Relaxed structures: Pnnm RuP2(010) on I-42d CuGaSe2(103)

4 cells of RuP2(010) on 1 of CuGaSe2(103), with [001] along [010]; the film is strained by −1.6% and −3.2% in the plane and +0.7% along its normal. The learned potential PET-MAD placed the film on the substrate, for up to three pairs of terminations. DFT then relaxed up to 6 Å on each side of the interface, with the rest of the substrate held and the rest of the film rigid, and the same atoms of each slab alone.

The interface (16 Cu, 16 Ga, 64 P, 32 Ru and 32 Se atoms), relaxed in r2SCAN+rVV10:
160
Lattice="5.5943 0 0 -2.7971 10.0444 0 0 0 61.44" pbc="T T F"
Se 4.053 0.865 6.795
Se 1.378 7.05 7.638
Ga 2.309 9.265 7.886
Se 1.384 3.21 8.547
Cu 2.961 1.285 8.85
Ga 2.435 5.297 8.803
Se -1.388 9.44 9.363
Cu 0.094 7.519 9.634
Se -1.287 5.599 10.208
Ga 0.019 3.526 10.503
Se 4.153 1.66 10.918
Ga 2.824 9.808 11.308
Se 1.391 7.875 11.654
Cu 2.785 5.951 12.042
Se 1.42 4.018 12.455
Cu 2.797 2.091 12.839
Se 1.399 0.182 13.235
Ga 0 8.282 13.608
Se -1.42 6.355 13.992
Ga 0 4.428 14.377
Se 4.196 2.483 14.749
Cu 0 0.574 15.145
Se 1.42 8.691 15.53
Cu 2.797 6.765 15.914
Se 1.399 4.856 16.31
Ga 2.797 2.911 16.682
Se 1.377 0.984 17.067
Ga 0 9.101 17.451
Se -1.399 7.157 17.823
Cu 0 5.248 18.22
Se 4.217 3.321 18.604
Cu 0 1.394 18.988
Se 1.399 9.53 19.384
Ga 2.797 7.585 19.757
Se 1.377 5.658 20.141
Ga 2.797 3.731 20.526
Se 1.399 1.786 20.898
Cu 0 9.921 21.294
Se -1.377 7.995 21.679
Cu 0 6.068 22.063
Se 4.196 4.159 22.459
Ga 0 2.214 22.831
Se 4.174 0.287 23.216
Ga 2.797 8.405 23.6
Se 1.399 6.46 23.973
Cu 2.797 4.551 24.369
Se 1.42 2.624 24.753
Cu 2.797 0.697 25.137
Se -1.399 8.832 25.534
Ga 0.064 6.916 26.002
Se 4.195 4.985 26.344
Ga 0.035 3.059 26.676
Se 4.224 1.119 26.981
Cu 2.608 9.127 27.354
Se 1.497 7.173 28.039
Cu 3.059 5.358 28.447
Se 1.5 3.473 28.591
Ga 2.783 1.47 28.919
Se -1.205 9.461 28.917
Ga 0.077 7.798 30.106
Cu 2.411 9.001 30.096
Cu -0.099 3.389 30.302
Se -1.234 5.807 30.414
Se 4.386 1.255 30.632
P 2.686 3.734 32.27
P 2.722 8.778 32.315
P 0.082 3.741 32.438
P -0.008 8.764 32.389
Ru -1.426 5.395 33.14
Ru 1.363 0.404 33.18
Ru 4.148 0.468 33.158
Ru 1.391 5.484 33.263
P 2.742 2.2 33.848
P 2.808 7.19 33.843
P -0.014 2.146 33.913
P -0.054 7.158 33.873
P 1.379 4.707 35.331
P 4.168 4.684 35.281
P -1.42 9.719 35.288
P 1.37 9.725 35.299
Ru -0.025 2.983 36.081
Ru 2.774 2.99 36.072
Ru -0.026 8.014 36.063
Ru 2.781 8.022 36.056
P 1.381 1.284 36.818
P 4.168 1.281 36.831
P -1.423 6.299 36.814
P 1.38 6.322 36.837
P -0.02 3.786 38.273
P 2.777 3.786 38.273
P -0.02 8.809 38.273
P 2.777 8.809 38.273
Ru 1.378 0.477 39.033
Ru 4.175 0.477 39.033
Ru -1.419 5.499 39.033
Ru 1.378 5.499 39.033
P -0.019 2.19 39.794
P 2.779 2.19 39.794
P -0.019 7.212 39.794
P 2.779 7.212 39.794
P 1.383 4.702 41.24
P 4.18 4.702 41.24
P -1.414 9.724 41.24
P 1.383 9.724 41.24
Ru -0.016 2.99 41.999
Ru 2.782 2.99 41.999
Ru -0.016 8.012 41.999
Ru 2.782 8.012 41.999
P 1.381 1.276 42.76
P 4.178 1.276 42.76
P -1.417 6.298 42.76
P 1.381 6.298 42.76
P -0.02 3.786 44.207
P 2.777 3.786 44.207
P -0.02 8.809 44.207
P 2.777 8.809 44.207
Ru 1.378 0.477 44.967
Ru 4.175 0.477 44.967
Ru -1.419 5.499 44.967
Ru 1.378 5.499 44.967
P -0.019 2.19 45.728
P 2.779 2.19 45.728
P -0.019 7.212 45.728
P 2.779 7.212 45.728
P 1.383 4.702 47.174
P 4.18 4.702 47.174
P -1.414 9.724 47.174
P 1.383 9.724 47.174
Ru -0.016 2.99 47.933
Ru 2.782 2.99 47.933
Ru -0.016 8.012 47.933
Ru 2.782 8.012 47.933
P 1.381 1.276 48.694
P 4.178 1.276 48.694
P -1.417 6.298 48.694
P 1.381 6.298 48.694
P -0.016 3.79 50.149
P 2.781 3.79 50.149
P -0.016 8.813 50.149
P 2.781 8.813 50.149
Ru 1.381 0.471 50.884
Ru 4.178 0.471 50.884
Ru -1.416 5.494 50.884
Ru 1.381 5.494 50.884
P -0.016 2.175 51.669
P 2.781 2.175 51.669
P -0.016 7.197 51.669
P 2.781 7.197 51.669
P 1.382 4.677 53.096
P 4.179 4.677 53.096
P -1.415 9.699 53.096
P 1.382 9.699 53.096
Ru -0.017 2.948 53.763
Ru 2.78 2.948 53.763
Ru -0.017 7.97 53.763
Ru 2.78 7.97 53.763
P 1.375 1.216 54.643
P 4.172 1.216 54.643
P -1.422 6.239 54.643
P 1.375 6.239 54.643

The strained slab of Pnnm RuP2(010) alone (64 P and 32 Ru atoms), relaxed in r2SCAN+rVV10:
96
Lattice="5.5943 0 0 -2.7971 10.0444 0 0 0 35.84" pbc="T T F"
P 0.138 3.651 6.722
P 2.935 3.651 6.722
P 0.138 8.673 6.722
P 2.935 8.673 6.722
Ru 1.537 0.327 7.657
Ru 4.334 0.327 7.657
Ru -1.26 5.349 7.657
Ru 1.537 5.349 7.657
P 0.139 2.095 8.286
P 2.936 2.095 8.286
P 0.139 7.118 8.286
P 2.936 7.118 8.286
P -1.261 4.61 9.735
P 1.536 4.61 9.735
P -1.261 9.632 9.735
P 1.536 9.632 9.735
Ru 0.138 2.908 10.506
Ru 2.935 2.908 10.506
Ru 0.138 7.93 10.506
Ru 2.935 7.93 10.506
P 1.536 1.204 11.258
P 4.333 1.204 11.258
P -1.261 6.226 11.258
P 1.536 6.226 11.258
P 0.138 3.702 12.71
P 2.935 3.702 12.71
P 0.138 8.724 12.71
P 2.935 8.724 12.71
Ru 1.536 0.392 13.47
Ru 4.333 0.392 13.47
Ru -1.261 5.414 13.47
Ru 1.536 5.414 13.47
P 0.14 2.106 14.23
P 2.937 2.106 14.23
P 0.14 7.128 14.23
P 2.937 7.128 14.23
P -1.256 4.617 15.677
P 1.541 4.617 15.677
P -1.256 9.639 15.677
P 1.541 9.639 15.677
Ru 0.143 2.906 16.436
Ru 2.94 2.906 16.436
Ru 0.143 7.928 16.436
Ru 2.94 7.928 16.436
P 1.539 1.191 17.197
P 4.336 1.191 17.197
P -1.258 6.213 17.197
P 1.539 6.213 17.197
P 0.138 3.702 18.644
P 2.935 3.702 18.644
P 0.138 8.724 18.644
P 2.935 8.724 18.644
Ru 1.536 0.392 19.404
Ru 4.333 0.392 19.404
Ru -1.261 5.414 19.404
Ru 1.536 5.414 19.404
P 0.14 2.106 20.164
P 2.937 2.106 20.164
P 0.14 7.128 20.164
P 2.937 7.128 20.164
P -1.256 4.617 21.611
P 1.541 4.617 21.611
P -1.256 9.639 21.611
P 1.541 9.639 21.611
Ru 0.143 2.906 22.37
Ru 2.94 2.906 22.37
Ru 0.143 7.928 22.37
Ru 2.94 7.928 22.37
P 1.539 1.191 23.131
P 4.336 1.191 23.131
P -1.258 6.213 23.131
P 1.539 6.213 23.131
P 0.142 3.706 24.585
P 2.94 3.706 24.585
P 0.142 8.728 24.585
P 2.94 8.728 24.585
Ru 1.539 0.387 25.32
Ru 4.337 0.387 25.32
Ru -1.258 5.409 25.32
Ru 1.539 5.409 25.32
P 0.143 2.09 26.105
P 2.94 2.09 26.105
P 0.143 7.112 26.105
P 2.94 7.112 26.105
P -1.257 4.593 27.532
P 1.54 4.593 27.532
P -1.257 9.615 27.532
P 1.54 9.615 27.532
Ru 0.141 2.864 28.2
Ru 2.938 2.864 28.2
Ru 0.141 7.886 28.2
Ru 2.938 7.886 28.2
P 1.533 1.132 29.079
P 4.33 1.132 29.079
P -1.264 6.154 29.079
P 1.533 6.154 29.079

The interface (16 Cu, 16 Ga, 64 P, 32 Ru and 32 Se atoms), relaxed in r2SCAN+rVV10:
160
Lattice="5.5943 0 0 -2.7971 10.0444 0 0 0 61.44" pbc="T T F"
Se -1.743 9.321 6.86
Se -1.509 5.571 7.499
Cu 2.649 0.664 7.571
Cu -0.469 7.651 7.967
Ga -0.432 3.937 8.669
Se 4.246 1.71 8.767
Ga 2.873 9.735 8.971
Se 1.408 7.808 9.4
Cu 3.032 5.923 9.614
Se 1.428 4.074 10.172
Cu 2.714 2.082 10.605
Se 1.384 0.133 10.984
Ga 0.028 8.256 11.33
Se -1.431 6.341 11.711
Ga 0 4.428 12.115
Se 4.196 2.483 12.487
Cu 0 0.574 12.884
Se 1.42 8.691 13.268
Cu 2.797 6.765 13.652
Se 1.399 4.856 14.049
Ga 2.797 2.911 14.421
Se 1.377 0.984 14.805
Ga 0 9.101 15.19
Se -1.399 7.157 15.562
Cu 0 5.248 15.958
Se 4.217 3.321 16.343
Cu 0 1.394 16.727
Se 1.399 9.53 17.123
Ga 2.797 7.585 17.495
Se 1.377 5.658 17.88
Ga 2.797 3.731 18.264
Se 1.399 1.786 18.637
Cu 0 9.921 19.033
Se -1.377 7.995 19.417
Cu 0 6.068 19.801
Se 4.196 4.159 20.198
Ga 0 2.214 20.57
Se 4.174 0.287 20.954
Ga 2.797 8.405 21.339
Se 1.399 6.46 21.711
Cu 2.797 4.551 22.107
Se 1.42 2.624 22.492
Cu 2.797 0.697 22.876
Se -1.399 8.832 23.272
Ga 0 6.888 23.645
Se 4.174 4.961 24.029
Ga 0 3.034 24.413
Se 4.196 1.089 24.786
Cu 2.797 9.225 25.182
Se 1.444 7.267 25.556
Cu 2.862 5.366 26.02
Se 1.385 3.493 26.388
Ga 2.778 1.539 26.663
Se -1.357 9.603 27.034
Ga 0.036 7.655 27.488
Se -1.414 5.783 28.007
Cu 0.077 3.954 28.403
Se 4.328 1.921 28.474
Cu 2.714 9.928 28.796
Se 1.315 8.153 29.417
Ga 2.801 6.297 29.998
Ga 2.754 2.023 30.228
Se 1.544 4.192 30.336
Se 1.132 0.265 30.814
P 0.279 6.982 32.202
P 3.304 7.018 32.27
P 0.414 1.961 32.489
P 3.318 2.075 32.453
Ru 1.775 3.729 33.102
Ru 1.776 8.714 33.132
Ru -1.008 8.827 33.083
Ru -0.905 3.755 33.165
P 3.224 0.407 33.832
P 3.223 5.442 33.804
P 0.428 5.53 33.821
P 0.36 0.355 33.926
P -0.966 8.011 35.228
P 1.804 8.002 35.243
P 1.813 2.994 35.255
P 4.627 2.995 35.27
Ru 0.413 1.267 36.04
Ru 3.213 1.287 36.014
Ru 0.423 6.303 36.023
Ru 3.223 6.315 35.995
P -0.975 4.609 36.784
P 1.82 4.601 36.775
P -0.97 9.614 36.776
P 1.808 9.617 36.78
P 0.422 2.077 38.223
P 3.219 2.077 38.223
P 0.422 7.099 38.223
P 3.219 7.099 38.223
Ru -0.977 3.789 38.983
Ru 1.82 3.789 38.983
Ru -0.977 8.811 38.983
Ru 1.82 8.811 38.983
P 0.424 0.48 39.743
P 3.221 0.48 39.743
P 0.424 5.503 39.743
P 3.221 5.503 39.743
P 1.825 2.992 41.19
P 4.622 2.992 41.19
P -0.972 8.014 41.19
P 1.825 8.014 41.19
Ru 0.427 1.281 41.949
Ru 3.224 1.281 41.949
Ru 0.427 6.303 41.949
Ru 3.224 6.303 41.949
P -0.974 4.588 42.71
P 1.823 4.588 42.71
P -0.974 9.61 42.71
P 1.823 9.61 42.71
P 0.422 2.077 44.157
P 3.219 2.077 44.157
P 0.422 7.099 44.157
P 3.219 7.099 44.157
Ru -0.977 3.789 44.917
Ru 1.82 3.789 44.917
Ru -0.977 8.811 44.917
Ru 1.82 8.811 44.917
P 0.424 0.48 45.677
P 3.221 0.48 45.677
P 0.424 5.503 45.677
P 3.221 5.503 45.677
P 1.825 2.992 47.124
P 4.622 2.992 47.124
P -0.972 8.014 47.124
P 1.825 8.014 47.124
Ru 0.427 1.281 47.883
Ru 3.224 1.281 47.883
Ru 0.427 6.303 47.883
Ru 3.224 6.303 47.883
P -0.974 4.588 48.644
P 1.823 4.588 48.644
P -0.974 9.61 48.644
P 1.823 9.61 48.644
P 0.426 2.081 50.098
P 3.224 2.081 50.098
P 0.426 7.103 50.098
P 3.224 7.103 50.098
Ru -0.974 3.784 50.833
Ru 1.823 3.784 50.833
Ru -0.974 8.806 50.833
Ru 1.823 8.806 50.833
P 0.426 0.465 51.618
P 3.224 0.465 51.618
P 0.426 5.487 51.618
P 3.224 5.487 51.618
P 1.824 2.967 53.045
P 4.621 2.967 53.045
P -0.973 7.99 53.045
P 1.824 7.99 53.045
Ru 0.425 1.238 53.713
Ru 3.222 1.238 53.713
Ru 0.425 6.261 53.713
Ru 3.222 6.261 53.713
P -0.98 4.529 54.592
P 1.817 4.529 54.592
P -0.98 9.551 54.592
P 1.817 9.551 54.592
